Relaxed structures from a DFT study of interstitial H at the threading edge (a-type) dislocation in SiC (P63mc)

They can include metastable forms and reference structures, such as a clean host or a free molecule. Learned potentials proposed many of the starting structures, and made any amorphous part.

The defect in the perfect supercell (C240HSi240, charge -1), relaxed in r2SCAN:
481
Lattice="15.3883 -15.992 0 15.3883 15.992 0 0 0 10.0766" pbc="T T T"
Si 15.386 -15.922 0.027
Si 13.911 -13.367 0.028
Si 16.858 -13.368 0.028
Si 24.622 5.325 -0.001
H 15.386 -14.218 0.646
C 13.804 -13.305 1.92
C 16.967 -13.305 1.92
C 12.304 -10.656 1.888
C 15.386 -10.663 1.887
C 18.467 -10.656 1.888
C 10.768 -7.996 1.888
C 13.846 -7.996 1.887
C 16.925 -7.995 1.887
C 20.003 -7.996 1.888
C 6.154 -5.335 1.888
C 9.23 -5.333 1.888
C 12.308 -5.332 1.888
C 15.386 -5.332 1.888
C 18.463 -5.332 1.888
C 21.541 -5.333 1.888
C 24.617 -5.335 1.888
C 4.616 -2.671 1.887
C 7.693 -2.669 1.887
C 10.77 -2.668 1.888
C 13.847 -2.667 1.888
C 16.924 -2.667 1.888
C 20.002 -2.668 1.888
C 23.078 -2.669 1.888
C 26.155 -2.671 1.887
C 3.076 -0.004 1.887
C 6.156 -0.004 1.887
C 9.232 -0.003 1.888
C 12.309 -0.003 1.888
C 15.386 -0.002 1.888
C 18.462 -0.003 1.888
C 21.539 -0.003 1.888
C 24.615 -0.004 1.887
C 27.695 -0.004 1.887
C 4.623 2.662 1.888
C 7.695 2.662 1.888
C 10.77 2.662 1.888
C 13.847 2.662 1.888
C 16.924 2.663 1.888
C 20.001 2.662 1.888
C 23.076 2.662 1.888
C 26.148 2.662 1.888
C 6.153 5.328 1.888
C 9.23 5.327 1.888
C 12.308 5.327 1.888
C 15.386 5.327 1.888
C 18.463 5.327 1.888
C 21.541 5.327 1.888
C 24.618 5.328 1.889
C 7.691 7.993 1.888
C 10.768 7.991 1.888
C 13.847 7.992 1.888
C 16.924 7.992 1.888
C 20.003 7.991 1.888
C 23.08 7.993 1.888
C 12.306 10.655 1.888
C 15.386 10.656 1.888
C 18.465 10.655 1.888
C 13.841 13.315 1.888
C 16.929 13.315 1.888
C 15.385 15.94 1.919
Si 15.385 -14.218 2.435
Si 13.839 -11.549 2.525
Si 16.932 -11.55 2.525
Si 9.232 -8.889 2.519
Si 12.307 -8.887 2.518
Si 15.386 -8.89 2.516
Si 18.464 -8.887 2.518
Si 21.539 -8.889 2.519
Si 7.692 -6.223 2.519
Si 10.769 -6.222 2.519
Si 13.847 -6.223 2.518
Si 16.924 -6.223 2.518
Si 20.002 -6.222 2.519
Si 23.079 -6.223 2.519
Si 6.152 -3.557 2.518
Si 9.23 -3.557 2.518
Si 12.308 -3.557 2.519
Si 15.386 -3.557 2.518
Si 18.463 -3.557 2.519
Si 21.541 -3.557 2.518
Si 24.619 -3.557 2.518
Si 1.535 -0.9 2.525
Si 4.612 -0.891 2.516
Si 7.69 -0.891 2.518
Si 10.769 -0.891 2.519
Si 13.847 -0.891 2.519
Si 16.924 -0.891 2.519
Si 20.002 -0.891 2.519
Si 23.081 -0.891 2.518
Si 26.159 -0.891 2.516
Si 29.236 -0.9 2.525
Si 3.082 1.779 2.525
Si 6.153 1.774 2.518
Si 9.23 1.774 2.519
Si 12.308 1.774 2.519
Si 15.386 1.774 2.519
Si 18.463 1.774 2.519
Si 21.541 1.774 2.519
Si 24.618 1.774 2.518
Si 27.689 1.778 2.525
Si 4.611 4.437 2.518
Si 7.69 4.438 2.519
Si 10.768 4.439 2.519
Si 13.847 4.44 2.519
Si 16.925 4.44 2.519
Si 20.003 4.439 2.519
Si 23.081 4.439 2.519
Si 26.16 4.437 2.518
Si 9.229 7.104 2.519
Si 12.308 7.105 2.519
Si 15.386 7.105 2.519
Si 18.463 7.105 2.519
Si 21.542 7.104 2.519
Si 10.769 9.769 2.518
Si 13.847 9.771 2.518
Si 16.924 9.771 2.518
Si 20.002 9.769 2.518
Si 12.308 12.434 2.518
Si 15.385 12.438 2.518
Si 18.463 12.434 2.517
C 15.385 -14.219 4.388
C 13.847 -11.546 4.418
C 16.924 -11.546 4.418
C 9.231 -8.888 4.414
C 12.307 -8.886 4.414
C 15.386 -8.881 4.41
C 18.463 -8.886 4.414
C 21.54 -8.888 4.414
C 7.692 -6.223 4.413
C 10.769 -6.222 4.414
C 13.846 -6.22 4.413
C 16.925 -6.22 4.413
C 20.002 -6.221 4.414
C 23.079 -6.223 4.413
C 6.155 -3.559 4.413
C 9.231 -3.557 4.413
C 12.308 -3.556 4.413
C 15.386 -3.555 4.413
C 18.463 -3.556 4.413
C 21.54 -3.557 4.413
C 24.616 -3.559 4.413
C 1.542 -0.895 4.417
C 4.619 -0.895 4.409
C 7.694 -0.892 4.413
C 10.77 -0.891 4.413
C 13.847 -0.891 4.413
C 16.924 -0.891 4.413
C 20.001 -0.891 4.413
C 23.077 -0.892 4.413
C 26.152 -0.895 4.41
C 29.229 -0.895 4.417
C 3.08 1.77 4.418
C 6.154 1.773 4.414
C 9.231 1.774 4.414
C 12.308 1.774 4.413
C 15.386 1.774 4.413
C 18.463 1.774 4.414
C 21.54 1.774 4.414
C 24.617 1.773 4.414
C 27.691 1.77 4.418
C 4.613 4.439 4.415
C 7.691 4.439 4.414
C 10.769 4.439 4.413
C 13.847 4.439 4.413
C 16.924 4.439 4.413
C 20.002 4.439 4.414
C 23.08 4.439 4.414
C 26.158 4.439 4.415
C 9.23 7.104 4.414
C 12.308 7.104 4.413
C 15.386 7.104 4.413
C 18.463 7.104 4.414
C 21.541 7.104 4.414
C 10.768 9.769 4.414
C 13.846 9.77 4.414
C 16.924 9.77 4.414
C 20.003 9.769 4.414
C 12.307 12.433 4.414
C 15.385 12.435 4.414
C 18.464 12.433 4.414
Si 15.385 -15.984 5.026
Si 13.856 -13.336 5.027
Si 16.914 -13.336 5.026
Si 12.312 -10.667 5.041
Si 15.386 -10.66 5.036
Si 18.459 -10.667 5.041
Si 10.771 -8.001 5.038
Si 13.847 -7.999 5.036
Si 16.924 -7.999 5.036
Si 20 -8 5.038
Si 6.153 -5.334 5.037
Si 9.231 -5.334 5.037
Si 12.308 -5.334 5.037
Si 15.386 -5.334 5.037
Si 18.463 -5.334 5.037
Si 21.54 -5.334 5.037
Si 24.617 -5.334 5.037
Si 4.614 -2.668 5.036
Si 7.691 -2.669 5.037
Si 10.769 -2.668 5.037
Si 13.847 -2.668 5.037
Si 16.924 -2.668 5.037
Si 20.002 -2.668 5.037
Si 23.08 -2.668 5.037
Si 26.157 -2.668 5.036
Si 3.078 -0.005 5.035
Si 6.152 -0.004 5.036
Si 9.23 -0.003 5.037
Si 12.308 -0.003 5.037
Si 15.386 -0.003 5.037
Si 18.463 -0.003 5.037
Si 21.541 -0.003 5.037
Si 24.619 -0.004 5.036
Si 27.693 -0.005 5.036
Si 4.61 2.66 5.041
Si 7.689 2.661 5.038
Si 10.768 2.662 5.037
Si 13.846 2.663 5.037
Si 16.925 2.663 5.037
Si 20.003 2.662 5.037
Si 23.082 2.661 5.038
Si 26.161 2.66 5.041
Si 6.149 5.326 5.038
Si 9.228 5.327 5.037
Si 12.307 5.328 5.037
Si 15.386 5.329 5.037
Si 18.464 5.328 5.037
Si 21.543 5.327 5.037
Si 24.622 5.325 5.038
Si 7.689 7.992 5.037
Si 10.768 7.993 5.037
Si 13.846 7.995 5.037
Si 16.924 7.995 5.037
Si 20.003 7.993 5.037
Si 23.082 7.992 5.037
Si 12.308 10.66 5.038
Si 15.386 10.662 5.038
Si 18.463 10.66 5.038
Si 13.847 13.327 5.041
Si 16.924 13.327 5.041
C 13.847 -13.33 6.918
C 16.924 -13.33 6.917
C 12.308 -10.665 6.929
C 15.386 -10.655 6.916
C 18.463 -10.665 6.929
C 10.769 -7.999 6.927
C 13.846 -7.996 6.925
C 16.925 -7.996 6.925
C 20.002 -7.999 6.927
C 6.153 -5.335 6.926
C 9.231 -5.334 6.926
C 12.308 -5.332 6.926
C 15.386 -5.332 6.926
C 18.463 -5.332 6.926
C 21.54 -5.334 6.926
C 24.617 -5.335 6.926
C 4.616 -2.67 6.925
C 7.692 -2.669 6.926
C 10.769 -2.668 6.926
C 13.847 -2.667 6.926
C 16.924 -2.667 6.926
C 20.002 -2.668 6.926
C 23.078 -2.669 6.926
C 26.155 -2.671 6.925
C 3.083 -0.008 6.916
C 6.155 -0.004 6.925
C 9.231 -0.003 6.926
C 12.308 -0.003 6.926
C 15.386 -0.002 6.926
C 18.463 -0.003 6.926
C 21.54 -0.003 6.926
C 24.616 -0.004 6.925
C 27.688 -0.008 6.916
C 4.613 2.662 6.928
C 7.691 2.662 6.926
C 10.769 2.662 6.926
C 13.847 2.663 6.926
C 16.924 2.663 6.926
C 20.002 2.663 6.926
C 23.08 2.662 6.927
C 26.158 2.662 6.929
C 6.152 5.327 6.926
C 9.23 5.327 6.926
C 12.308 5.328 6.926
C 15.386 5.328 6.926
C 18.463 5.328 6.926
C 21.541 5.327 6.926
C 24.619 5.327 6.927
C 7.691 7.992 6.926
C 10.769 7.992 6.926
C 13.847 7.993 6.926
C 16.924 7.993 6.926
C 20.002 7.992 6.926
C 23.08 7.992 6.926
C 12.308 10.658 6.926
C 15.386 10.658 6.926
C 18.463 10.658 6.926
C 13.847 13.323 6.928
C 16.924 13.323 6.928
C 15.385 15.989 6.917
Si 15.385 -12.435 7.548
Si 1.541 0.882 7.548
Si 29.23 0.882 7.548
Si 12.317 -12.447 7.57
Si 18.454 -12.447 7.57
Si 10.773 -9.779 7.56
Si 13.848 -9.777 7.558
Si 16.923 -9.777 7.558
Si 19.998 -9.779 7.56
Si 9.232 -7.112 7.557
Si 12.309 -7.111 7.557
Si 15.386 -7.112 7.557
Si 18.462 -7.111 7.557
Si 21.539 -7.112 7.557
Si 4.614 -4.445 7.557
Si 7.691 -4.446 7.557
Si 10.769 -4.446 7.557
Si 13.847 -4.446 7.557
Si 16.924 -4.446 7.557
Si 20.002 -4.445 7.557
Si 23.079 -4.446 7.557
Si 26.157 -4.445 7.557
Si 3.074 -1.779 7.557
Si 6.152 -1.78 7.557
Si 9.23 -1.78 7.557
Si 12.308 -1.78 7.557
Si 15.385 -1.78 7.557
Si 18.463 -1.78 7.557
Si 21.541 -1.78 7.557
Si 24.619 -1.78 7.557
Si 27.696 -1.779 7.557
Si 4.612 0.885 7.557
Si 7.69 0.885 7.557
Si 10.768 0.885 7.557
Si 13.847 0.886 7.557
Si 16.924 0.886 7.557
Si 20.003 0.886 7.557
Si 23.081 0.885 7.557
Si 26.159 0.885 7.557
Si 6.148 3.549 7.56
Si 24.623 3.549 7.56
Si 9.228 3.55 7.557
Si 12.307 3.551 7.557
Si 15.386 3.551 7.557
Si 18.464 3.551 7.557
Si 21.543 3.55 7.557
Si 7.689 6.215 7.557
Si 10.768 6.216 7.557
Si 13.846 6.217 7.557
Si 16.925 6.217 7.557
Si 20.003 6.216 7.557
Si 23.082 6.215 7.558
Si 9.229 8.881 7.557
Si 12.308 8.883 7.557
Si 15.386 8.884 7.557
Si 18.463 8.883 7.557
Si 21.542 8.881 7.557
Si 13.847 11.551 7.559
Si 16.924 11.551 7.559
Si 15.385 14.222 7.569
C 15.385 -12.397 9.418
C 1.573 0.863 9.418
C 29.198 0.863 9.419
C 12.323 -12.451 9.459
C 18.447 -12.451 9.459
C 10.77 -9.777 9.453
C 13.844 -9.768 9.452
C 16.927 -9.768 9.452
C 20.001 -9.777 9.453
C 9.23 -7.111 9.452
C 12.306 -7.107 9.452
C 15.386 -7.108 9.452
C 18.465 -7.107 9.452
C 21.541 -7.111 9.452
C 4.616 -4.449 9.451
C 7.692 -4.446 9.452
C 10.769 -4.444 9.452
C 13.846 -4.444 9.452
C 16.924 -4.444 9.452
C 20.002 -4.444 9.452
C 23.079 -4.446 9.452
C 26.155 -4.449 9.451
C 3.08 -1.787 9.451
C 6.154 -1.781 9.451
C 9.231 -1.78 9.452
C 12.308 -1.779 9.452
C 15.386 -1.779 9.452
C 18.463 -1.779 9.452
C 21.54 -1.78 9.452
C 24.617 -1.781 9.452
C 27.691 -1.787 9.451
C 4.622 0.884 9.451
C 7.695 0.885 9.451
C 10.77 0.886 9.452
C 13.847 0.886 9.452
C 16.924 0.886 9.452
C 20.001 0.886 9.452
C 23.076 0.885 9.452
C 26.149 0.884 9.451
C 6.151 3.55 9.453
C 24.62 3.55 9.453
C 9.23 3.551 9.452
C 12.308 3.551 9.452
C 15.386 3.551 9.452
C 18.463 3.551 9.452
C 21.541 3.551 9.452
C 7.691 6.215 9.452
C 10.769 6.215 9.452
C 13.847 6.216 9.452
C 16.924 6.216 9.452
C 20.002 6.215 9.452
C 23.08 6.215 9.452
C 9.23 8.88 9.452
C 12.308 8.88 9.452
C 15.386 8.881 9.452
C 18.463 8.881 9.452
C 21.542 8.88 9.452
C 13.847 11.547 9.453
C 16.924 11.547 9.453
C 15.385 14.229 9.458
Si 12.314 -10.678 10.074
Si 15.385 -10.66 10.069
Si 18.457 -10.678 10.074
Si 10.77 -8.002 10.075
Si 13.845 -7.999 10.075
Si 16.926 -7.999 10.075
Si 20.001 -8.002 10.075
Si 6.152 -5.335 10.075
Si 9.23 -5.334 10.075
Si 12.307 -5.334 10.075
Si 15.386 -5.335 10.075
Si 18.464 -5.334 10.075
Si 21.541 -5.335 10.075
Si 24.619 -5.335 10.075
Si 4.612 -2.67 10.075
Si 7.69 -2.668 10.075
Si 10.768 -2.668 10.075
Si 13.846 -2.669 10.075
Si 16.924 -2.669 10.075
Si 20.003 -2.668 10.075
Si 23.081 -2.668 10.075
Si 26.159 -2.67 10.075
Si 3.079 -0.006 10.069
Si 6.153 -0.002 10.075
Si 9.23 -0.002 10.075
Si 12.308 -0.003 10.075
Si 15.386 -0.003 10.075
Si 18.463 -0.003 10.075
Si 21.541 -0.002 10.075
Si 24.618 -0.002 10.075
Si 27.692 -0.006 10.069
Si 4.598 2.664 10.074
Si 7.688 2.663 10.075
Si 10.768 2.663 10.075
Si 13.846 2.663 10.075
Si 16.925 2.663 10.075
Si 20.003 2.663 10.075
Si 23.083 2.663 10.075
Si 26.172 2.664 10.074
Si 6.149 5.325 10.075
Si 9.229 5.327 10.075
Si 12.307 5.328 10.075
Si 15.386 5.328 10.075
Si 18.464 5.328 10.075
Si 21.542 5.327 10.075
Si 7.69 7.992 10.075
Si 10.769 7.993 10.075
Si 13.847 7.994 10.075
Si 16.924 7.994 10.075
Si 20.002 7.993 10.075
Si 23.081 7.992 10.075
Si 12.309 10.66 10.075
Si 15.386 10.662 10.075
Si 18.461 10.66 10.075
Si 13.855 13.335 10.074
Si 16.916 13.335 10.074

The defect in the perfect supercell (C240HSi240, charge +3), relaxed in r2SCAN:
481
Lattice="15.3883 -15.992 0 15.3883 15.992 0 0 0 10.0766" pbc="T T T"
Si 16.931 -13.322 0.002
Si 12.314 -10.655 -0.001
Si 15.393 -10.656 0
Si 18.471 -10.659 0
Si 7.696 -7.994 -0.001
Si 10.775 -7.992 0
Si 13.854 -7.992 0
Si 16.933 -7.993 0
Si 20.01 -7.995 0
Si 6.158 -5.331 -0.001
Si 9.236 -5.329 0
Si 12.314 -5.328 0
Si 15.393 -5.328 0
Si 18.472 -5.329 -0.001
Si 4.621 -2.667 0
Si 7.697 -2.665 0
Si 10.775 -2.664 0
Si 13.854 -2.664 0
Si 16.932 -2.664 -0.001
Si 3.083 -0.001 0.002
Si 6.159 0 0
Si 9.236 0 0
Si 12.314 0 -0.001
Si 15.393 0 -0.001
Si 4.621 2.667 0.001
Si 7.698 2.665 0
Si 10.775 2.664 -0.001
Si 6.16 5.331 0
Si 9.237 5.329 -0.001
Si 15.387 15.99 0.004
C 13.853 -13.324 1.886
C 16.929 -13.328 1.889
C 12.314 -10.659 1.887
C 15.393 -10.66 1.888
C 18.47 -10.662 1.888
C 7.697 -7.996 1.886
C 10.775 -7.995 1.887
C 13.854 -7.995 1.887
C 16.932 -7.996 1.887
C 20.009 -7.998 1.887
C 6.158 -5.332 1.887
C 9.236 -5.331 1.887
C 12.314 -5.331 1.887
C 15.393 -5.331 1.887
C 18.471 -5.332 1.886
C 21.549 -5.333 1.886
C 24.626 -5.335 1.886
C 4.619 -2.667 1.888
C 7.697 -2.667 1.887
C 10.775 -2.667 1.887
C 13.854 -2.667 1.887
C 16.932 -2.667 1.886
C 20.01 -2.667 1.886
C 23.088 -2.668 1.886
C 26.164 -2.669 1.885
C 3.078 -0.002 1.889
C 6.157 -0.002 1.888
C 9.235 -0.003 1.887
C 12.314 -0.003 1.887
C 15.393 -0.003 1.886
C 18.471 -0.003 1.886
C 21.548 -0.002 1.885
C 24.622 0 1.884
C 27.699 -0.002 1.899
C 4.619 2.664 1.889
C 7.696 2.662 1.887
C 10.775 2.661 1.887
C 13.853 2.661 1.886
C 16.932 2.661 1.886
C 20.009 2.663 1.886
C 23.086 2.665 1.886
C 26.161 2.668 1.884
C 6.159 5.328 1.887
C 9.236 5.326 1.887
C 12.314 5.325 1.886
C 15.392 5.325 1.886
C 18.47 5.326 1.886
C 21.547 5.329 1.886
C 24.624 5.332 1.886
C 7.698 7.993 1.886
C 10.776 7.99 1.886
C 13.853 7.989 1.886
C 16.931 7.99 1.886
C 20.008 7.993 1.886
C 12.314 10.653 1.884
C 15.392 10.653 1.884
C 18.47 10.657 1.887
C 13.851 13.321 1.899
C 16.932 13.323 1.887
C 15.377 15.983 1.915
Si 15.392 -14.206 2.52
Si 13.853 -11.542 2.518
Si 16.932 -11.546 2.52
Si 9.236 -8.881 2.519
Si 12.314 -8.88 2.519
Si 15.393 -8.88 2.519
Si 18.471 -8.883 2.52
Si 21.548 -8.885 2.519
Si 7.697 -6.218 2.519
Si 10.775 -6.216 2.519
Si 13.854 -6.216 2.519
Si 16.932 -6.217 2.519
Si 20.01 -6.219 2.519
Si 23.086 -6.222 2.518
Si 6.159 -3.555 2.52
Si 9.236 -3.553 2.52
Si 12.314 -3.552 2.52
Si 15.393 -3.552 2.519
Si 18.471 -3.553 2.519
Si 21.548 -3.555 2.518
Si 24.622 -3.559 2.516
Si 1.549 -0.894 2.52
Si 4.621 -0.89 2.52
Si 7.697 -0.889 2.52
Si 10.775 -0.888 2.52
Si 13.853 -0.888 2.519
Si 16.932 -0.888 2.519
Si 20.009 -0.889 2.518
Si 23.082 -0.89 2.516
Si 26.15 -0.892 2.508
Si 29.221 -0.902 2.492
Si 3.082 1.778 2.52
Si 6.159 1.777 2.52
Si 9.236 1.776 2.52
Si 12.314 1.776 2.519
Si 15.392 1.776 2.519
Si 18.47 1.776 2.518
Si 21.547 1.777 2.518
Si 24.621 1.78 2.516
Si 27.699 1.793 2.507
Si 4.621 4.443 2.52
Si 7.698 4.441 2.52
Si 10.775 4.44 2.519
Si 13.853 4.439 2.519
Si 16.931 4.44 2.518
Si 20.009 4.441 2.518
Si 23.085 4.444 2.518
Si 26.162 4.45 2.517
Si 9.236 7.104 2.518
Si 12.314 7.102 2.518
Si 15.393 7.102 2.518
Si 18.471 7.104 2.518
Si 21.547 7.108 2.519
Si 10.773 9.765 2.516
Si 13.854 9.764 2.516
Si 16.934 9.765 2.516
Si 20.009 9.77 2.519
Si 12.306 12.423 2.508
Si 15.403 12.424 2.506
Si 18.474 12.433 2.518
C 15.397 -14.201 4.413
C 13.854 -11.545 4.412
C 16.933 -11.545 4.414
C 9.236 -8.882 4.412
C 12.315 -8.881 4.412
C 15.393 -8.882 4.413
C 18.471 -8.884 4.413
C 21.548 -8.887 4.412
C 7.698 -6.22 4.412
C 10.775 -6.218 4.412
C 13.854 -6.218 4.412
C 16.932 -6.219 4.412
C 20.01 -6.22 4.412
C 23.088 -6.222 4.412
C 6.16 -3.556 4.413
C 9.236 -3.555 4.412
C 12.315 -3.554 4.412
C 15.393 -3.554 4.412
C 18.472 -3.555 4.412
C 21.55 -3.556 4.411
C 24.63 -3.556 4.411
C 1.558 -0.894 4.412
C 4.624 -0.892 4.414
C 7.698 -0.891 4.413
C 10.775 -0.89 4.412
C 13.854 -0.89 4.412
C 16.932 -0.891 4.412
C 20.009 -0.891 4.411
C 23.084 -0.892 4.41
C 26.155 -0.89 4.404
C 3.082 1.776 4.415
C 6.159 1.775 4.413
C 9.236 1.774 4.413
C 12.314 1.774 4.412
C 15.393 1.774 4.412
C 18.471 1.774 4.411
C 21.548 1.775 4.411
C 24.624 1.778 4.411
C 27.698 1.81 4.402
C 4.62 4.441 4.413
C 7.697 4.439 4.413
C 10.775 4.438 4.412
C 13.854 4.437 4.412
C 16.932 4.437 4.412
C 20.01 4.439 4.411
C 23.086 4.442 4.412
C 26.161 4.452 4.411
C 9.236 7.102 4.412
C 12.314 7.101 4.412
C 15.393 7.101 4.412
C 18.472 7.101 4.411
C 21.548 7.106 4.412
C 10.774 9.765 4.41
C 13.855 9.764 4.411
C 16.938 9.76 4.411
C 20.01 9.769 4.412
C 12.311 12.424 4.404
C 15.419 12.412 4.401
C 18.473 12.433 4.412
C 29.266 -0.876 4.457
Si 13.859 -13.311 5.042
Si 16.942 -13.315 5.041
Si 12.314 -10.655 5.037
Si 15.394 -10.656 5.038
Si 18.472 -10.659 5.039
Si 7.697 -7.997 5.037
Si 10.775 -7.995 5.037
Si 13.854 -7.995 5.037
Si 16.932 -7.996 5.037
Si 20.009 -7.998 5.038
Si 6.16 -5.335 5.038
Si 9.237 -5.333 5.037
Si 12.315 -5.332 5.037
Si 15.393 -5.332 5.037
Si 18.471 -5.334 5.037
Si 21.548 -5.335 5.037
Si 24.624 -5.338 5.037
Si 4.625 -2.67 5.039
Si 7.699 -2.669 5.038
Si 10.775 -2.669 5.038
Si 13.854 -2.669 5.037
Si 16.932 -2.669 5.037
Si 20.01 -2.669 5.037
Si 23.085 -2.67 5.037
Si 26.161 -2.672 5.041
Si 0.076 0.04 5.042
Si 3.097 0.001 5.041
Si 6.162 -0.003 5.039
Si 9.237 -0.004 5.039
Si 12.314 -0.005 5.038
Si 15.393 -0.005 5.038
Si 18.47 -0.005 5.037
Si 21.544 -0.003 5.037
Si 24.607 0.003 5.038
Si 27.6 0.085 5.026
Si 4.623 2.665 5.039
Si 7.698 2.661 5.039
Si 10.775 2.659 5.038
Si 13.854 2.659 5.038
Si 16.932 2.659 5.038
Si 20.009 2.661 5.037
Si 23.082 2.666 5.037
Si 26.147 2.688 5.038
Si 6.159 5.328 5.038
Si 9.236 5.324 5.038
Si 12.314 5.322 5.038
Si 15.393 5.322 5.038
Si 18.471 5.323 5.037
Si 21.547 5.328 5.037
Si 24.621 5.336 5.037
Si 7.698 7.991 5.038
Si 10.774 7.985 5.038
Si 13.854 7.982 5.038
Si 16.935 7.982 5.038
Si 20.01 7.99 5.037
Si 12.31 10.635 5.039
Si 15.403 10.629 5.039
Si 18.474 10.653 5.038
Si 13.876 13.188 5.027
Si 16.947 13.32 5.043
H 28.995 -1.038 5.523
C 13.853 -13.322 6.926
C 16.931 -13.326 6.929
C 12.314 -10.658 6.925
C 15.393 -10.659 6.926
C 18.47 -10.661 6.926
C 7.697 -7.996 6.925
C 10.775 -7.994 6.925
C 13.853 -7.994 6.925
C 16.932 -7.995 6.925
C 20.01 -7.997 6.925
C 6.158 -5.332 6.925
C 9.236 -5.33 6.925
C 12.314 -5.33 6.925
C 15.393 -5.33 6.925
C 18.471 -5.331 6.925
C 21.549 -5.332 6.924
C 24.626 -5.334 6.924
C 4.62 -2.667 6.926
C 7.697 -2.666 6.926
C 10.775 -2.666 6.925
C 13.854 -2.666 6.925
C 16.932 -2.666 6.924
C 20.011 -2.667 6.924
C 23.087 -2.668 6.924
C 26.163 -2.67 6.924
C 0.005 0 6.923
C 3.081 -0.001 6.929
C 6.158 -0.001 6.926
C 9.236 -0.002 6.926
C 12.314 -0.002 6.925
C 15.393 -0.002 6.925
C 18.471 -0.002 6.924
C 21.548 -0.002 6.924
C 24.624 -0.001 6.925
C 27.699 0.004 6.912
C 4.62 2.665 6.927
C 7.697 2.663 6.926
C 10.775 2.662 6.925
C 13.853 2.662 6.925
C 16.932 2.662 6.925
C 20.009 2.663 6.924
C 23.086 2.665 6.924
C 26.163 2.668 6.925
C 6.159 5.329 6.926
C 9.237 5.327 6.925
C 12.314 5.326 6.925
C 15.393 5.326 6.925
C 18.47 5.327 6.925
C 21.547 5.33 6.924
C 24.624 5.333 6.924
C 7.699 7.993 6.925
C 10.776 7.991 6.925
C 13.854 7.99 6.925
C 16.932 7.99 6.925
C 20.008 7.993 6.925
C 12.314 10.655 6.925
C 15.393 10.654 6.925
C 18.47 10.657 6.925
C 13.856 13.317 6.912
C 16.933 13.322 6.926
Si 12.312 -12.432 7.558
Si 15.395 -12.433 7.559
Si 18.472 -12.437 7.56
Si 10.774 -9.771 7.557
Si 13.853 -9.771 7.558
Si 16.932 -9.772 7.558
Si 20.009 -9.775 7.558
Si 9.236 -7.109 7.557
Si 12.314 -7.108 7.557
Si 15.393 -7.109 7.557
Si 18.471 -7.11 7.558
Si 21.548 -7.111 7.557
Si 26.161 -4.452 7.557
Si 4.621 -4.447 7.558
Si 7.697 -4.445 7.558
Si 10.775 -4.445 7.558
Si 13.853 -4.445 7.557
Si 16.932 -4.445 7.557
Si 20.01 -4.446 7.557
Si 23.086 -4.447 7.557
Si 3.086 -1.78 7.56
Si 6.16 -1.78 7.559
Si 9.236 -1.781 7.558
Si 12.314 -1.781 7.558
Si 15.393 -1.781 7.557
Si 18.471 -1.781 7.557
Si 21.547 -1.78 7.556
Si 24.62 -1.78 7.557
Si 27.691 -1.787 7.557
Si 1.548 0.891 7.566
Si 4.622 0.888 7.56
Si 7.697 0.885 7.559
Si 10.775 0.884 7.558
Si 13.853 0.883 7.558
Si 16.932 0.884 7.557
Si 20.009 0.885 7.557
Si 23.082 0.889 7.557
Si 26.153 0.894 7.562
Si 29.243 0.899 7.557
Si 9.236 3.549 7.558
Si 12.314 3.547 7.558
Si 15.393 3.547 7.557
Si 18.47 3.549 7.557
Si 6.159 3.551 7.559
Si 21.546 3.552 7.557
Si 24.621 3.557 7.557
Si 7.698 6.215 7.558
Si 10.775 6.212 7.558
Si 13.853 6.21 7.557
Si 16.932 6.211 7.557
Si 20.009 6.215 7.557
Si 23.085 6.219 7.557
Si 9.237 8.878 7.557
Si 12.314 8.873 7.558
Si 15.393 8.872 7.558
Si 18.471 8.878 7.557
Si 21.547 8.881 7.557
Si 13.854 11.531 7.562
Si 16.934 11.541 7.558
Si 15.403 14.209 7.557
C 16.933 -4.443 9.45
C 20.011 -4.443 9.45
C 23.088 -4.444 9.45
C 26.165 -4.445 9.45
C 18.472 -1.779 9.45
C 21.549 -1.778 9.45
C 24.626 -1.777 9.449
C 27.705 -1.777 9.448
C 16.932 0.886 9.45
C 20.01 0.887 9.45
C 23.086 0.889 9.449
C 18.47 3.551 9.45
C 21.547 3.553 9.45
C 24.624 3.555 9.45
C 23.085 6.22 9.45
C 12.314 -12.436 9.45
C 15.392 -12.437 9.452
C 18.469 -12.439 9.453
C 10.775 -9.771 9.45
C 13.853 -9.771 9.451
C 16.931 -9.772 9.451
C 20.009 -9.774 9.451
C 9.236 -7.107 9.45
C 12.314 -7.107 9.45
C 15.393 -7.107 9.45
C 18.471 -7.108 9.45
C 21.549 -7.109 9.45
C 4.619 -4.444 9.451
C 7.697 -4.443 9.451
C 10.775 -4.443 9.45
C 13.854 -4.443 9.45
C 3.08 -1.778 9.452
C 6.157 -1.778 9.452
C 9.236 -1.778 9.451
C 12.314 -1.779 9.45
C 15.393 -1.779 9.45
C 1.537 0.886 9.462
C 4.618 0.888 9.453
C 7.696 0.887 9.452
C 10.775 0.886 9.451
C 13.853 0.885 9.45
C 26.165 0.889 9.453
C 29.24 0.888 9.452
C 12.314 3.55 9.451
C 15.392 3.55 9.45
C 6.158 3.552 9.452
C 9.236 3.551 9.451
C 7.698 6.217 9.451
C 10.776 6.215 9.45
C 13.853 6.214 9.45
C 16.931 6.215 9.45
C 20.008 6.217 9.45
C 9.238 8.882 9.45
C 12.315 8.88 9.45
C 15.392 8.879 9.45
C 18.469 8.882 9.45
C 21.546 8.884 9.45
C 13.853 11.548 9.454
C 16.93 11.547 9.451
C 15.39 14.213 9.452
Si 13.853 -13.319 10.074
Si 21.549 -5.331 10.075
Si 24.624 -5.334 10.074
Si 20.01 -2.665 10.075
Si 23.085 -2.667 10.074
Si 26.16 -2.669 10.071
Si 18.47 0 10.075
Si 21.546 0 10.075
Si 24.62 0 10.073
Si 27.702 0.002 10.072
Si 13.853 2.664 10.075
Si 16.931 2.664 10.075
Si 20.008 2.666 10.075
Si 23.084 2.668 10.075
Si 26.161 2.673 10.073
Si 12.314 5.327 10.075
Si 15.392 5.327 10.075
Si 18.47 5.329 10.075
Si 21.546 5.332 10.075
Si 24.623 5.335 10.075
Si 7.699 7.995 10.075
Si 10.775 7.991 10.074
Si 13.853 7.99 10.074
Si 16.932 7.991 10.074
Si 20.008 7.995 10.075
Si 12.312 10.654 10.073
Si 15.395 10.654 10.073
Si 18.471 10.658 10.075
Si 13.854 13.323 10.072
Si 16.935 13.323 10.073
